Relaxed surfaces of GeSnS2 (P21)

Miller indices refer to the conventional cell with roughly a = 5.8 Å, b = 5.8 Å, c = 5.8 Å, beta = 90.3°. A slab's termination, or an adsorbate's site, needn't be the most stable one. Unless it was free, the lattice is the bulk crystal's, which may come from another functional.

A (101) slab (6 Ge, 12 S and 6 Sn atoms), relaxed in r2SCAN with the first 8 atoms held:
24
Lattice="5.8734 0 0 0 8.2193 0 0 0 24.8821" pbc="T T F"
Sn 0.04 3.105 11.36
Ge 0.128 7.252 11.522
S 2.47 7.851 11.467
S 3.382 3.037 12.066
S 0.445 5.243 12.816
S 5.406 0.429 13.415
Ge 3.065 1.029 13.36
Sn 2.977 5.175 13.522
Ge 0.09 3.065 7.293
S 2.33 3.626 7.281
Sn 5.591 6.914 7.449
S 3.055 7.027 7.82
S 0.176 0.951 8.704
S 5.29 4.581 9.138
Ge 2.82 4.954 9.128
Sn 2.783 1.015 9.214
S 2.353 3.699 15.744
Sn 5.719 7.266 15.668
Ge 5.756 3.327 15.754
S 3.112 7.329 16.178
S 0.118 1.253 17.062
Sn 2.654 1.367 17.433
S 5.266 4.655 17.601
Ge 3.027 5.215 17.589

A (100) slab (6 Ge, 12 S and 6 Sn atoms), relaxed in r2SCAN with the first 8 atoms held:
24
Lattice="5.8734 0 0 0 5.901 0 0 0 29.8965" pbc="T T F"
S 0.445 4.223 13.018
Sn 0.04 1.687 13.529
Sn 2.977 4.681 13.56
S 3.382 2.145 14.071
S 2.47 5.237 16.087
Ge 3.065 1.666 16.412
Ge 0.128 4.857 16.555
S 5.406 1.287 16.879
Sn 2.461 4.209 7.641
S 5.762 3.894 7.692
Sn 5.542 1.44 7.98
S 2.871 1.637 8.218
S 2.453 4.753 10.23
Ge 2.878 1.217 10.553
Ge 0.062 4.548 10.619
S 5.388 1.112 10.807
S 0.489 4.392 18.852
Sn 5.759 1.963 19.378
Sn 2.975 5.073 19.596
S 3.332 2.544 20.003
Ge 5.669 0.059 21.646
S 2.099 5.721 21.988
Ge 2.941 2.119 22.412
S 5.126 1.66 23.1
